Relaxed surfaces of Nb5B6 (Cmmm)

Miller indices refer to the conventional cell with roughly a = 3.2 Å, b = 22.9 Å, c = 3.3 Å. A slab's termination, or an adsorbate's site, needn't be the most stable one. Unless it was free, the lattice is the bulk crystal's, which may come from another functional.

A (133) slab (60 B and 50 Nb atoms), relaxed in r2SCAN+rVV10:
110
Lattice="10.0101 0 0 4.4612 11.4908 0 0 0 24.5635" pbc="T T F"
B 8.433 2.446 7.607
Nb 3.415 3.283 7.597
B 4.899 6.819 7.644
Nb 9.886 7.554 7.674
B 11.307 11.226 7.7
Nb 1.922 0.547 7.819
B 6.938 1.451 7.824
Nb 8.438 4.967 7.836
B 3.442 5.877 7.912
Nb 4.852 9.259 7.886
B 9.905 10.252 7.998
B 5.389 2.335 8.404
Nb 10.409 3.032 8.545
B 11.888 6.695 8.453
B 8.372 11.002 8.48
Nb 6.897 7.412 8.624
Nb 8.884 0.439 8.719
B 3.934 1.317 8.686
Nb 5.368 4.888 8.819
B 10.424 5.63 8.806
Nb 11.851 9.303 8.857
B 6.886 9.989 8.851
B 2.457 2.176 9.428
B 8.936 6.552 9.521
B 5.39 10.852 9.515
Nb 7.408 2.964 9.567
Nb 3.91 7.361 9.672
Nb 5.927 0.324 9.772
B 0.943 1.172 9.815
Nb 2.454 4.729 9.761
Nb 8.937 9.11 9.831
B 7.434 5.473 9.881
B 3.903 9.858 9.946
B 9.469 2.052 10.469
Nb 4.451 2.793 10.599
B 5.95 6.437 10.551
B 12.426 10.741 10.612
Nb 2.967 0.135 10.722
Nb 10.963 7.17 10.651
B 7.975 1.038 10.85
Nb 9.483 4.598 10.815
B 4.461 5.35 10.931
Nb 5.952 8.993 10.884
B 10.945 9.727 10.994
B 6.488 1.925 11.53
Nb 1.486 2.638 11.604
B 2.966 6.283 11.584
B 9.458 10.597 11.643
Nb 7.98 7.029 11.68
Nb 4.472 11.483 11.753
B 4.992 0.895 11.9
Nb 6.498 4.456 11.855
B 11.498 5.204 11.948
Nb 12.977 8.853 11.934
B 7.986 9.582 12.015
B 3.511 1.768 12.548
Nb 8.53 2.497 12.63
B 10.009 6.147 12.615
Nb 4.999 6.894 12.709
B 6.505 10.455 12.663
Nb 11.487 11.358 12.81
B 2.039 0.753 12.921
Nb 3.517 4.321 12.884
B 8.531 5.067 12.98
Nb 10.012 8.712 12.959
B 5.009 9.425 13.034
B 10.562 1.623 13.569
B 7.036 6 13.632
Nb 5.545 2.357 13.68
Nb 12.024 6.752 13.749
B 13.533 10.312 13.714
Nb 8.53 11.215 13.841
Nb 10.544 4.18 13.912
B 9.081 0.609 13.951
B 5.547 4.913 14.012
Nb 7.046 8.557 13.964
B 12.039 9.298 14.094
B 7.594 1.492 14.617
Nb 2.56 2.24 14.732
B 4.063 5.877 14.682
B 10.554 10.178 14.749
Nb 9.043 6.621 14.802
Nb 5.571 11.026 14.791
Nb 7.587 3.989 14.892
B 6.107 0.498 15.049
B 2.561 4.798 15.042
Nb 4.089 8.386 14.996
B 9.04 9.174 15.136
B 4.611 1.361 15.712
Nb 9.656 2.047 15.707
Nb 6.129 6.462 15.745
B 11.083 5.72 15.758
Nb 12.623 10.911 15.844
Nb 4.6 3.938 15.94
B 7.563 10.033 15.878
Nb 11.098 8.318 16.019
B 3.125 0.348 16.084
B 9.619 4.655 16.11
B 6.108 9.015 16.159
B 1.592 1.098 16.566
Nb 6.645 2.091 16.677
B 8.055 5.473 16.652
Nb 3.059 6.383 16.727
B 4.559 9.899 16.739
Nb 9.575 10.803 16.745
B 0.19 0.124 16.864
Nb 1.611 3.796 16.89
B 6.598 4.531 16.919
Nb 8.082 8.067 16.967
B 13.075 8.904 16.956
